Relaxed surfaces of CuVMoS4 (P21/c)

Miller indices refer to the conventional cell with roughly a = 6.4 Å, b = 5.6 Å, c = 13.4 Å, beta = 103.9°. A slab's termination, or an adsorbate's site, needn't be the most stable one. Unless it was free, the lattice is the bulk crystal's, which may come from another functional.

A (001) slab (4 Cu, 4 Mo, 16 S and 4 V atoms), relaxed in r2SCAN:
28
Lattice="5.5741 0 0 0 6.4472 0 0 0 26.6267" pbc="T T F"
Cu 3.705 0.04 7.471
S 4.649 4.811 8.54
S 1.81 0.044 8.574
S 4.705 1.644 8.586
S 1.846 3.176 8.565
V 3.729 0.01 10.089
V 0.949 1.632 10.091
Mo 3.692 3.232 10.081
Mo 0.933 4.814 10.064
S 4.612 1.584 11.575
S 1.859 3.242 11.63
S 4.633 4.88 11.572
S 1.907 6.434 11.565
Cu 0.906 1.566 12.87
Cu 4.668 4.881 13.757
S 3.715 3.205 14.996
S 3.667 0.013 15.062
S 0.941 1.567 15.055
S 0.962 4.863 15.052
Mo 1.883 3.215 16.546
V 4.625 4.815 16.536
V 1.845 6.438 16.538
Mo 4.641 1.634 16.563
S 0.869 4.803 18.041
S 0.925 1.636 18.087
S 3.728 3.271 18.062
S 3.764 6.403 18.053
Cu 1.87 6.407 19.156

A (21-2) slab (16 Cu, 16 Mo, 64 S and 16 V atoms), relaxed in r2SCAN:
112
Lattice="12.8782 0 0 1.6253 13.2375 0 0 0 26.6607" pbc="T T F"
S 6.594 4.359 7.451
S 3.282 10.555 7.687
S 9.641 10.601 7.711
S 3.023 2.58 7.877
S 11.245 3.011 7.908
S 12.905 11.951 7.872
Cu 11.289 0.859 8.15
S 12.869 8.994 8.242
S 6.469 8.669 8.297
Cu 6.435 6.458 8.526
V 1.529 10.594 9.058
V 11.392 10.565 9.082
Mo 4.985 10.237 9.179
Mo 7.943 10.235 9.19
V 6.505 4.091 9.536
V 3.158 3.735 9.636
Cu 3.246 1.171 9.749
Mo 12.687 3.842 9.686
Mo 9.884 3.949 9.699
Cu 11.848 7.777 9.746
S 1.581 5.46 9.904
S 4.737 5.56 9.99
S 8.151 5.649 10.069
S 11.363 5.698 10.195
S 7.943 12.24 10.387
S 4.931 12.26 10.36
S 1.657 12.383 10.436
S 8.049 2.639 10.545
S 11.28 12.39 10.456
S 4.933 2.622 10.662
S 1.546 2.591 10.834
S 11.247 2.525 10.95
S 1.6 9.351 11.017
Cu 7.918 0.51 11.08
S 11.242 9.451 11.137
S 4.766 9.184 11.185
S 8.184 9.256 11.222
Cu 1.554 7.177 11.425
Mo 3.242 11.005 11.634
V 6.438 10.967 11.71
V 9.635 11.078 11.696
Mo 12.922 11.091 11.726
V 1.62 4.532 12.217
Mo 4.837 4.528 12.206
Mo 8.077 4.519 12.201
V 11.303 4.535 12.248
Cu 6.49 8.306 12.399
S 3.221 6.221 12.777
S 6.465 6.171 12.841
S 9.712 6.185 12.769
S 12.886 6.192 12.817
Cu 11.289 1.852 13.085
S 3.186 12.873 13.136
S 6.471 12.865 13.086
S 9.662 12.967 13.22
S 12.943 12.929 13.271
S 6.472 3.233 13.441
S 3.19 3.27 13.389
S 12.947 3.327 13.524
Cu 3.22 1.11 13.576
S 9.662 3.335 13.575
S 3.248 10.008 13.844
S 9.668 10.029 13.82
S 6.422 10.015 13.892
S 12.912 9.979 13.883
Cu 9.644 7.893 14.262
V 1.635 11.668 14.444
V 4.831 11.664 14.412
Mo 8.057 11.681 14.459
Mo 11.297 11.672 14.455
Mo 3.211 5.108 14.935
V 6.498 5.122 14.965
V 9.696 5.233 14.951
Mo 12.891 5.195 15.027
Cu 1.702 9.023 15.236
S 7.949 6.944 15.439
S 4.892 6.749 15.524
S 11.367 7.016 15.476
Cu 6.59 2.452 15.581
S 1.656 6.848 15.644
S 3.261 0.437 15.711
S 0.084 0.372 15.827
S 9.575 0.34 15.999
S 6.459 0.323 16.116
S 1.598 3.817 16.225
S 4.853 3.81 16.205
S 11.203 3.94 16.3
S 8.191 3.96 16.274
S 4.771 10.502 16.466
S 7.982 10.551 16.591
S 11.397 10.639 16.671
S 1.674 10.74 16.757
Cu 11.263 1.791 16.911
Cu 4.286 8.423 16.914
Mo 6.249 12.251 16.961
Mo 3.446 12.358 16.975
V 12.976 12.465 17.024
V 9.628 12.108 17.125
Mo 8.19 5.965 17.471
Mo 11.149 5.962 17.482
V 1.727 5.606 17.602
V 4.741 5.635 17.579
Cu 9.699 9.742 18.135
S 3.265 7.205 18.419
S 9.664 7.531 18.364
Cu 3.219 2.103 18.511
S 11.486 0.382 18.784
S 3.228 4.249 18.789
S 4.889 13.189 18.753
S 6.493 5.599 18.949
S 12.852 5.644 18.973
S 9.539 11.841 19.21

A (010) slab (8 Cu, 8 Mo, 32 S and 8 V atoms), relaxed in r2SCAN:
56
Lattice="6.4472 0 0 3.2464 12.9358 0 0 0 27.6527" pbc="T T F"
S 3.408 9.968 7.499
S 4.947 3.428 8.596
S 1.627 1.845 9.065
S 1.669 4.782 9.102
Mo 8.414 9.776 9.292
V 4.678 9.791 9.394
Cu 4.936 12.729 9.709
S 6.522 8.301 9.922
S 6.537 11.221 9.979
Mo 3.241 3.292 10.089
V 6.574 3.342 10.13
S 3.348 8.122 10.176
Cu 6.925 6.181 10.284
S 3.29 11.353 10.384
S 6.441 1.766 11.829
S 3.2 1.712 11.863
S 3.257 4.74 11.951
S 6.394 4.78 11.976
V 3.268 9.7 12.021
Mo 6.508 9.727 11.953
Cu 3.298 6.913 12.072
V 4.807 3.225 12.818
Cu 4.851 0.457 12.866
Mo 1.599 3.241 12.879
S 8.065 8.183 12.921
S 4.868 11.185 12.929
S 8.118 11.207 12.927
S 4.912 8.239 12.982
S 1.576 1.729 14.725
S 4.826 1.751 14.724
S 4.782 4.697 14.67
S 1.629 4.752 14.732
V 4.886 9.711 14.834
Mo 8.094 9.695 14.774
Cu 4.842 12.479 14.786
V 6.426 3.236 15.632
Cu 6.395 6.023 15.581
Mo 3.186 3.209 15.7
S 3.3 8.156 15.677
S 6.437 8.196 15.701
S 3.252 11.17 15.823
S 6.493 11.224 15.79
S 6.404 1.583 17.269
Cu 2.768 6.755 17.368
S 6.346 4.813 17.477
V 3.119 9.594 17.523
Mo 6.453 9.644 17.563
S 3.156 1.714 17.674
S 3.172 4.635 17.731
Cu 4.757 0.207 17.944
V 5.015 3.145 18.258
Mo 1.28 3.159 18.361
S 8.025 8.153 18.551
S 8.067 11.09 18.588
S 4.747 9.508 19.057
S 6.286 2.968 20.154

A (010) slab (8 Cu, 8 Mo, 32 S and 8 V atoms), relaxed in r2SCAN:
56
Lattice="6.4472 0 0 3.2464 12.9358 0 0 0 27.6527" pbc="T T F"
S 3.409 9.962 7.497
S 4.948 3.561 8.621
S 1.628 1.851 9.061
S 1.675 4.792 9.106
Mo 8.408 9.777 9.289
V 4.675 9.791 9.39
Cu 4.934 12.734 9.709
S 6.519 8.3 9.919
S 6.534 11.224 9.974
Mo 3.238 3.294 10.09
V 6.585 3.356 10.127
S 3.345 8.124 10.169
Cu 6.904 6.176 10.28
S 3.287 11.355 10.379
S 6.437 1.771 11.827
S 3.202 1.714 11.866
Mo 6.505 9.729 11.949
S 3.258 4.74 11.953
S 6.394 4.783 11.983
V 3.266 9.702 12.021
Cu 3.292 6.915 12.062
V 4.808 3.226 12.827
Cu 4.854 0.458 12.866
Mo 1.599 3.239 12.88
S 8.062 8.186 12.918
S 4.865 11.187 12.926
S 8.116 11.208 12.926
S 4.909 8.238 12.976
S 1.577 1.727 14.727
S 4.828 1.749 14.727
S 1.632 4.75 14.735
S 4.784 4.698 14.677
V 4.886 9.709 14.826
Mo 8.095 9.697 14.772
Cu 4.84 12.477 14.786
V 6.428 3.234 15.632
Cu 6.402 6.021 15.59
Mo 3.189 3.207 15.703
S 3.299 8.153 15.67
S 6.436 8.196 15.699
S 3.256 11.165 15.826
S 6.491 11.222 15.787
S 6.407 1.581 17.274
Cu 2.789 6.76 17.373
S 6.349 4.812 17.483
V 3.108 9.58 17.526
Mo 6.455 9.641 17.563
S 3.16 1.712 17.678
S 3.175 4.636 17.733
Cu 4.76 0.202 17.944
V 5.019 3.144 18.262
Mo 1.285 3.159 18.363
S 8.019 8.144 18.547
S 8.066 11.085 18.592
S 4.746 9.375 19.032
S 6.285 2.974 20.155

A (212) slab (20 Cu, 20 Mo, 80 S and 20 V atoms), relaxed in r2SCAN:
140
Lattice="12.8782 0 0 -4.8301 15.3977 0 0 0 26.0857" pbc="T T F"
S 3.194 15.152 6.966
S 1.59 0.994 7.185
S 6.408 8.719 7.441
S 3.294 8.706 7.49
S -0.012 8.569 7.565
S 9.713 8.952 7.825
S 11.186 0.825 7.871
Cu 1.628 3.043 7.947
Cu 4.859 10.237 8.02
S 4.836 0.992 8.162
S 4.882 5.095 8.303
S 1.601 5.209 8.401
S -1.649 5.313 8.435
V 4.783 14.696 8.417
S 8.13 5.383 8.471
Mo -4.52 14.882 8.527
V 1.628 14.862 8.508
Mo -1.976 14.939 8.579
Mo 3.356 6.897 8.73
Mo 6.34 6.95 8.741
S 4.82 12.421 8.785
S 8.082 12.58 8.768
S -1.614 12.658 8.834
S 1.493 12.664 8.836
V -0.081 6.933 8.862
V 9.768 7.089 8.887
Cu -3.154 10.881 8.911
Cu 4.851 2.976 9.206
Cu 10.123 1.694 9.648
Cu 0.001 9.34 9.743
S 1.67 7.622 10.294
S 8.026 7.712 10.273
S 4.835 7.562 10.377
S -1.595 7.703 10.459
Mo 3.214 13.231 10.502
Mo 6.411 13.22 10.496
V -0.025 13.33 10.543
V -3.245 13.216 10.576
S 4.799 15.039 10.649
S -0.001 3.51 10.748
S 1.718 15.141 10.697
S 3.245 3.47 10.837
S 9.643 3.546 10.777
S 6.508 3.552 10.791
S 8.063 14.972 10.759
S -1.777 15.092 10.807
V 4.858 5.247 10.869
Mo -1.605 5.313 10.912
Mo 1.634 5.264 10.883
V 8.06 5.325 10.897
S -0.028 11.048 11.129
S -3.268 10.931 11.248
S 3.166 10.93 11.187
S 6.489 10.94 11.233
Cu 4.833 9.438 11.407
Cu 0.029 1.481 11.746
Cu 4.844 0.147 12.098
S 3.279 5.979 12.444
S 0.044 5.942 12.531
S 6.397 5.983 12.505
Cu 7.991 7.572 12.49
S 9.663 6.017 12.55
Mo 1.579 11.675 12.84
Mo -1.619 11.667 12.851
V 4.811 11.658 12.864
V 8.031 11.674 12.858
S -3.217 13.419 12.908
S 3.241 13.381 12.901
S 6.362 13.395 12.9
S -0.016 13.444 12.954
S 8.064 1.954 13.132
S 1.687 2.002 13.186
S 4.807 2.016 13.184
S 11.265 1.978 13.177
V 0.017 3.724 13.228
V 3.237 3.74 13.222
Mo 6.469 3.723 13.246
Mo 9.667 3.731 13.235
S -1.615 9.381 13.535
Cu 0.058 7.826 13.596
S 1.651 9.415 13.581
S 4.769 9.418 13.641
S 8.004 9.456 13.555
Cu 3.204 15.251 13.987
Cu 8.02 13.917 14.34
Cu 3.215 5.96 14.678
S 11.316 4.467 14.838
S 1.559 4.457 14.852
S 4.883 4.468 14.899
S 8.076 4.35 14.957
V -0.012 10.073 15.189
Mo 6.414 10.134 15.202
Mo 9.653 10.085 15.173
V 3.19 10.15 15.216
S 4.803 11.927 15.249
S 9.825 0.305 15.278
S -0.015 0.426 15.327
S 1.54 11.845 15.294
S -1.595 11.852 15.309
S 8.049 11.888 15.337
S 6.33 0.257 15.389
S 3.249 0.359 15.437
V 8.073 2.068 15.543
V 11.293 2.181 15.51
Mo 1.638 2.177 15.59
Mo 4.834 2.167 15.584
S 9.643 7.695 15.626
S 3.213 7.836 15.709
S 0.022 7.685 15.813
S 6.378 7.776 15.791
Cu 8.047 6.058 16.343
Cu -2.075 13.704 16.438
Cu 3.197 12.422 16.88
S 6.555 2.733 17.25
Cu 11.202 4.517 17.175
V -1.72 8.309 17.198
V 8.13 8.465 17.223
S 9.662 2.739 17.252
S -0.034 2.817 17.317
S 3.228 2.976 17.301
Mo 1.708 8.448 17.345
Mo 4.692 8.501 17.356
Mo 10.024 0.458 17.507
V 6.42 0.536 17.578
Mo 12.568 0.516 17.558
S -0.082 10.014 17.615
V 3.266 0.702 17.669
S 9.697 10.085 17.651
S 6.447 10.189 17.685
S 3.166 10.303 17.783
S 3.212 14.406 17.923
Cu 3.189 5.161 18.066
Cu 6.42 12.355 18.139
S -3.138 14.573 18.214
S -1.665 6.446 18.26
S 8.06 6.828 18.521
S 1.641 6.679 18.644
S 4.754 6.692 18.596
S 6.458 14.403 18.901
S 4.854 0.246 19.12

A (21-4) slab (20 Cu, 20 Mo, 80 S and 20 V atoms), relaxed in r2SCAN:
140
Lattice="12.8782 0 0 4.853 15.4191 0 0 0 25.9331" pbc="T T F"
S 4.796 4.24 7.435
S 16.128 12.69 7.446
S 1.628 4.192 7.537
S 11.3 4.429 7.498
S 9.671 11.815 7.523
S 8.015 4.033 7.681
S 12.862 12.113 7.813
Cu 3.217 2.702 8.053
S 6.554 12.038 8.055
S 6.468 7.834 8.234
S 3.184 7.606 8.274
S 9.663 7.7 8.332
S 12.892 7.727 8.321
V 5.008 13.601 8.387
V 14.352 13.644 8.365
Mo 8.403 13.565 8.529
Mo 10.975 13.492 8.571
S 12.959 0.417 8.693
S 9.648 0.451 8.685
Mo 4.986 6.02 8.675
Mo 7.937 5.997 8.714
V 14.357 5.962 8.711
S 6.385 0.385 8.786
S 3.307 0.506 8.812
Cu 8.025 2.114 8.784
V 11.342 6.076 8.787
Cu 9.652 9.986 8.91
Cu 6.516 10.002 9.005
Cu 14.066 11.337 9.57
Cu 11.251 3.712 9.708
S 3.216 5.36 10.149
S 6.438 5.285 10.312
S 12.907 5.319 10.335
S 9.633 5.391 10.29
V 12.92 15.192 10.45
Mo 16.161 15.179 10.401
Mo 6.489 15.184 10.465
S 4.87 9.491 10.638
S 4.861 13.368 10.563
S 14.513 13.391 10.576
V 9.685 15.203 10.562
Mo 3.237 7.712 10.739
S 8.068 9.501 10.699
S 11.241 9.495 10.658
S 14.493 9.501 10.695
S 8.066 13.368 10.739
V 6.466 7.728 10.808
V 9.654 7.72 10.787
Mo 12.876 7.716 10.785
S 11.369 13.372 10.766
S 11.321 2.045 11.126
S 8.062 2.074 11.124
S 4.872 2.042 11.162
S 1.568 2.054 11.179
Cu 3.228 3.568 11.323
Cu 4.824 11.526 11.659
Cu 9.709 12.982 12.211
S 8.103 7.048 12.421
S 11.226 7.014 12.365
S 14.52 6.998 12.371
S 4.829 7.093 12.442
Cu 6.45 5.513 12.517
Mo 9.683 1.326 12.759
V 12.884 1.327 12.786
V 3.224 1.37 12.834
Mo 6.476 1.358 12.817
S 12.923 15.001 12.775
S 16.122 14.967 12.803
S 6.539 15.038 12.87
S 12.933 10.961 12.956
S 9.656 15.088 12.977
V 4.852 9.304 13.147
Mo 11.26 9.273 13.116
V 14.512 9.261 13.099
S 16.05 11.012 13.064
S 6.467 11.082 13.13
Mo 8.053 9.305 13.174
S 9.666 11.049 13.158
Cu 11.286 5.118 13.416
S 12.907 3.538 13.491
S 9.633 3.583 13.512
S 3.216 3.633 13.562
S 6.51 3.617 13.569
Cu 12.88 13.068 13.722
Cu 4.887 14.524 14.274
Cu 14.508 7.062 14.611
S 3.29 8.577 14.754
S 6.415 8.586 14.807
S 9.674 8.556 14.809
S 12.864 8.588 14.771
Mo 4.86 2.915 15.148
V 8.082 2.91 15.146
V 11.27 2.903 15.125
S 3.243 1.13 15.238
S 9.668 1.129 15.234
Mo 1.621 2.919 15.194
S 11.22 12.678 15.167
S 14.523 12.681 15.194
S 6.495 1.136 15.275
S 12.866 1.14 15.295
V 12.904 10.846 15.371
S 4.85 12.682 15.37
S 8.076 12.659 15.357
Mo 6.428 10.871 15.532
V 9.669 10.858 15.483
Mo 16.1 10.865 15.468
S 8.103 5.24 15.643
S 4.829 5.311 15.598
S 11.298 5.346 15.621
S 14.52 5.271 15.784
Cu 6.485 6.919 16.225
Cu 8.523 14.712 16.363
Cu 11.22 0.629 16.928
Cu 8.084 0.645 17.023
V 6.394 4.555 17.146
Cu 9.711 8.516 17.149
S 14.429 10.125 17.121
S 11.351 10.246 17.147
Mo 9.799 4.633 17.219
V 3.379 4.669 17.223
S 4.777 10.214 17.24
S 8.088 10.18 17.248
Mo 12.75 4.61 17.258
Mo 14.186 12.485 17.404
Mo 11.614 12.558 17.363
V 4.703 12.449 17.546
S 4.843 2.903 17.613
S 8.073 2.93 17.601
V 8.237 12.406 17.568
S 11.268 2.797 17.699
S 1.674 3.025 17.659
Cu 14.519 7.929 17.88
S 16.035 14.012 17.878
S 9.727 13.937 18.12
S 9.721 6.598 18.252
S 6.436 6.201 18.435
S 3.23 6.439 18.396
S 12.918 14.235 18.41
S 12.94 6.391 18.498
S 6.461 13.36 18.487

A (21-4) slab (20 Cu, 20 Mo, 80 S and 20 V atoms), relaxed in r2SCAN:
140
Lattice="12.8782 0 0 4.853 15.4191 0 0 0 25.9331" pbc="T T F"
S 16.182 13.213 6.853
S 4.787 4.241 7.431
S 1.623 4.184 7.548
S 11.297 4.422 7.507
S 9.676 11.775 7.518
S 8.014 4.025 7.688
S 12.994 12.212 7.79
Cu 3.219 2.693 8.049
S 6.467 12.074 8.059
S 6.462 7.836 8.243
S 3.177 7.602 8.275
S 9.656 7.692 8.329
S 12.885 7.718 8.324
V 4.838 13.622 8.381
V 14.622 13.648 8.352
Mo 8.414 13.547 8.519
Mo 10.963 13.472 8.559
S 9.661 0.444 8.702
S 12.962 0.418 8.709
Mo 4.981 6.018 8.675
Mo 7.93 5.993 8.715
V 14.355 5.957 8.714
S 6.391 0.365 8.777
S 3.314 0.492 8.803
Cu 8.005 2.101 8.784
V 11.327 6.073 8.791
Cu 9.647 9.97 8.918
Cu 6.485 10.026 8.991
Cu 14.051 11.351 9.577
Cu 11.248 3.712 9.715
S 3.212 5.357 10.152
S 6.431 5.284 10.312
S 12.901 5.321 10.338
S 9.624 5.39 10.295
V 12.926 15.177 10.441
Mo 16.168 15.184 10.426
Mo 6.504 15.173 10.464
S 4.857 9.487 10.636
S 4.852 13.377 10.582
S 14.557 13.384 10.595
V 9.695 15.191 10.554
Mo 3.226 7.71 10.739
S 8.057 9.501 10.693
S 11.235 9.496 10.662
S 14.482 9.505 10.698
S 8.074 13.355 10.729
S 11.378 13.355 10.75
V 6.457 7.729 10.805
V 9.647 7.722 10.787
Mo 12.868 7.716 10.787
S 8.071 2.063 11.121
S 11.329 2.053 11.14
S 1.577 2.046 11.178
S 4.88 2.033 11.154
Cu 3.236 3.561 11.317
Cu 4.801 11.521 11.652
Cu 9.721 12.976 12.201
S 8.096 7.05 12.419
S 11.219 7.017 12.368
S 14.51 7.001 12.376
S 4.82 7.091 12.44
Cu 6.444 5.513 12.517
Mo 9.69 1.325 12.766
V 12.894 1.328 12.792
V 3.235 1.366 12.83
Mo 6.483 1.355 12.812
S 12.928 14.997 12.766
S 16.131 14.972 12.826
S 6.551 15.037 12.866
S 12.923 10.968 12.964
S 9.666 15.082 12.969
V 4.842 9.303 13.141
Mo 11.253 9.276 13.121
V 14.501 9.265 13.103
S 16.037 11.013 13.067
S 6.458 11.078 13.107
Mo 8.046 9.306 13.168
S 9.661 11.053 13.167
Cu 11.292 5.118 13.416
S 12.916 3.54 13.493
S 9.64 3.581 13.514
S 3.226 3.63 13.557
S 6.517 3.614 13.565
Cu 12.868 13.074 13.732
Cu 4.91 14.529 14.281
Cu 14.5 7.07 14.616
S 3.28 8.585 14.755
S 6.407 8.578 14.793
S 9.665 8.568 14.812
S 12.856 8.597 14.779
Mo 4.868 2.914 15.146
V 8.089 2.909 15.146
V 11.279 2.901 15.128
S 3.254 1.125 15.235
S 9.679 1.13 15.241
Mo 1.632 2.921 15.194
S 11.211 12.695 15.183
S 14.515 12.695 15.204
S 6.501 1.135 15.271
S 12.879 1.144 15.297
S 8.032 12.666 15.338
V 12.894 10.859 15.379
S 4.858 12.673 15.351
Mo 6.421 10.866 15.507
V 9.663 10.873 15.492
Mo 16.085 10.876 15.469
S 8.112 5.241 15.638
S 4.835 5.31 15.595
S 11.305 5.347 15.621
S 14.524 5.273 15.782
Cu 6.488 6.919 16.218
Cu 8.538 14.699 16.356
Cu 11.251 0.604 16.942
Cu 8.089 0.661 17.015
V 6.408 4.558 17.143
Cu 9.731 8.53 17.149
S 14.422 10.139 17.13
Mo 9.806 4.638 17.218
V 3.381 4.674 17.219
S 4.774 10.213 17.224
S 8.075 10.187 17.231
S 11.345 10.266 17.156
Mo 12.755 4.612 17.258
Mo 14.175 12.503 17.414
Mo 11.626 12.578 17.374
S 4.851 2.913 17.609
S 8.08 2.939 17.604
V 4.872 12.428 17.553
V 7.967 12.402 17.581
S 11.274 2.795 17.69
S 1.681 3.029 17.658
Cu 14.517 7.937 17.884
S 16.122 13.975 17.874
S 9.594 13.838 18.143
S 9.722 6.605 18.245
S 6.439 6.209 18.426
S 3.235 6.447 18.385
S 12.913 14.275 18.415
S 12.949 6.39 18.502
S 6.407 12.837 19.08

A (013) slab (16 Cu, 16 Mo, 64 S and 16 V atoms), relaxed in r2SCAN:
112
Lattice="6.4472 0 0 3.2464 21.1416 0 0 0 27.7274" pbc="T T F"
S 8.021 18.2 7.327
S 4.895 18.313 7.35
S 3.141 1.065 7.36
S 1.611 7.082 7.807
S 4.858 7.243 7.822
S 6.426 0.737 7.926
S 6.441 10.533 7.936
Mo 7.8 20.408 7.922
S 3.215 10.731 8.017
V 5.063 20.446 8
Mo 3.111 8.668 8.748
Cu 4.872 14.253 8.663
V 6.617 8.591 8.775
S 3.233 15.757 8.895
S 6.459 15.805 8.902
Cu 7.941 11.665 9.122
Mo 3.222 18.177 9.152
V 6.455 18.172 9.196
Cu 3.169 2.255 9.271
Cu 6.486 2.423 9.32
S 3.19 4.65 9.314
S 6.498 4.672 9.34
Mo 4.833 6.249 10.079
V 1.63 6.251 10.108
S 4.793 19.806 10.065
S 8.09 19.782 10.058
S 4.87 8.664 10.358
S 1.593 8.766 10.514
S 8.01 13.351 10.64
S 4.878 13.382 10.69
V 4.842 15.842 10.732
Mo 8.071 15.8 10.706
S 4.853 2.243 11.028
S 1.608 2.231 11.082
S 3.257 17.433 11.424
S 6.429 17.368 11.456
Cu 6.438 19.588 11.583
Mo 3.239 3.959 11.668
V 6.451 3.951 11.65
S 3.242 6.333 11.866
S 6.447 6.279 11.851
Cu 4.868 9.711 12.229
Mo 3.21 13.592 12.413
V 6.448 13.626 12.444
Cu 1.584 7.784 12.54
S 3.188 11.202 12.493
S 6.47 11.285 12.498
S 0.04 0.085 12.909
S 3.178 0.105 12.964
S 4.82 15.281 13.005
S 8.068 15.264 13.04
Cu 3.273 18.905 13.085
Mo 4.838 1.752 13.437
S 1.575 4.149 13.369
S 4.885 4.145 13.407
V 1.606 1.755 13.469
S 1.563 9.082 14.32
V 4.841 11.472 14.258
Mo 8.056 11.475 14.291
S 4.872 9.077 14.358
Cu 6.421 15.463 14.643
S 4.873 19.087 14.722
S 8.073 19.104 14.687
S 3.269 13.122 14.764
S 6.407 13.141 14.818
S 6.424 1.942 15.229
S 3.259 2.025 15.234
Cu 4.863 5.442 15.188
V 3.246 20.742 15.283
Mo 6.484 20.777 15.315
Cu 1.579 3.515 15.498
S 3.205 6.893 15.861
S 6.447 6.947 15.876
Mo 3.208 9.268 16.06
V 6.443 9.275 16.077
Cu 3.255 14.78 16.144
S 6.436 16.935 16.304
S 3.265 17 16.272
S 4.839 10.996 16.645
S 8.042 10.984 16.699
V 4.852 18.527 16.995
Mo 8.07 18.568 17.022
S 4.815 20.986 17.037
S 8.131 21.017 17.087
S 4.854 4.461 17.213
S 1.577 4.563 17.369
Mo 1.614 6.978 17.648
V 4.817 6.976 17.619
S 4.9 14.563 17.663
S 8.051 14.586 17.669
S 3.257 8.577 18.413
S 6.397 8.555 18.387
Cu 6.409 10.804 18.407
Cu 3.278 10.972 18.456
V 3.239 16.196 18.531
Cu 4.953 1.562 18.605
Mo 6.472 16.191 18.575
S 3.235 18.564 18.825
S 6.461 18.611 18.832
Mo 3.337 4.559 18.98
V 6.277 4.636 18.952
Cu 4.822 20.115 19.064
S 3.232 2.496 19.71
V 4.631 13.922 19.728
S 6.453 2.694 19.792
S 6.468 12.489 19.802
Mo 8.341 13.96 19.806
S 1.589 5.984 19.906
S 4.837 6.145 19.92
S 3.306 12.162 20.368
S 4.799 16.055 20.378
S 8.119 16.168 20.4

A (113) slab (16 Cu, 16 Mo, 64 S and 16 V atoms), relaxed in r2SCAN:
112
Lattice="8.5227 0 0 -0.0073 19.6137 0 0 0 25.4895" pbc="T T F"
S 7.912 2.628 6.946
S 2.372 19.091 7.2
Cu 1.201 17.195 7.341
S 1.019 12.555 7.405
S 8.517 8.796 7.53
S 3.272 10.167 7.473
S 2.147 3.745 7.628
Mo 1.286 1.491 7.749
S 7.735 18.095 7.838
V 1.201 10.565 8.13
Mo 7.5 0.743 8.264
Cu 0.116 4.4 8.281
S 6.216 11.878 8.291
S 5.632 7.895 8.352
S 5.231 1.703 8.507
S 4.698 17.292 8.563
V 6.795 9.882 8.835
V 4.052 19.478 8.918
S 2.574 6.937 8.98
Cu 3.204 4.678 9.29
Mo 3.718 8.947 9.316
S 1.702 16.318 9.315
V 1.09 18.675 9.422
Cu 0.717 12.715 9.568
S 8.007 6.093 9.665
S 2.196 1.129 9.849
Cu 6.143 13.474 9.823
Mo 0.724 8.179 9.909
S 7.213 15.534 9.953
Mo 6.539 17.875 9.998
S 0.128 10.539 10.148
S 5.016 5.38 10.434
S 7.862 0.245 10.455
V 6.191 7.409 10.624
S 4.174 14.671 10.626
Cu 4.32 1.79 10.659
S 5.494 9.797 10.686
Mo 3.57 17.025 10.688
S 4.746 19.098 11.079
S 1.949 4.515 11.214
S 2.513 8.839 11.333
S 1.047 13.947 11.345
V 3.143 6.575 11.351
V 0.479 16.224 11.351
S 1.737 18.254 11.598
S 7.394 3.765 11.819
Mo 0.111 5.794 12.032
S 8.025 8.095 11.974
V 5.978 15.365 12.024
Cu 8.054 1.621 12.088
S 6.568 13.063 12.092
S 7.131 17.392 12.272
S 4.319 3.017 12.501
S 4.921 7.307 12.704
Cu 6.165 9.179 12.708
Mo 2.935 14.593 12.714
Mo 5.581 5.021 12.775
Cu 2.35 10.434 12.781
S 3.595 12.306 12.786
S 4.196 16.597 12.988
S 1.385 2.222 13.218
S 1.947 6.551 13.398
Cu 0.461 17.993 13.401
V 2.537 4.249 13.466
S 0.491 11.519 13.516
Mo 8.405 13.82 13.458
S 1.122 15.848 13.67
S 6.779 1.359 13.892
V 8.036 3.39 14.138
S 7.469 5.667 14.145
V 5.372 13.039 14.138
S 6.002 10.775 14.157
S 6.566 15.099 14.276
S 3.769 0.516 14.411
Mo 4.945 2.589 14.802
S 3.021 9.817 14.804
Cu 4.195 17.824 14.831
S 4.341 4.943 14.864
V 2.325 12.204 14.866
S 0.654 19.369 15.034
S 3.5 14.234 15.055
S 8.387 9.075 15.342
Mo 1.977 1.738 15.491
S 1.302 4.08 15.537
Mo 7.792 11.434 15.581
S 6.319 18.485 15.641
Cu 2.373 6.14 15.667
S 0.508 13.521 15.825
Cu 7.798 6.898 15.922
V 7.426 0.939 16.068
S 6.813 3.296 16.174
Mo 4.797 10.667 16.174
Cu 5.311 14.936 16.199
S 5.941 12.677 16.509
V 4.463 0.136 16.571
V 1.721 9.732 16.655
S 3.817 2.322 16.926
S 3.285 17.911 16.982
S 2.884 11.719 17.138
S 2.299 7.736 17.198
Cu 8.399 15.214 17.208
Mo 1.015 18.87 17.226
V 7.314 9.049 17.36
S 0.78 1.519 17.651
Mo 7.229 18.122 17.741
S 6.369 15.868 17.861
S 5.243 9.447 18.017
S -0.001 10.818 17.96
Cu 7.314 2.418 18.148
S 7.497 7.058 18.084
S 6.144 0.523 18.29
S 0.603 16.985 18.543
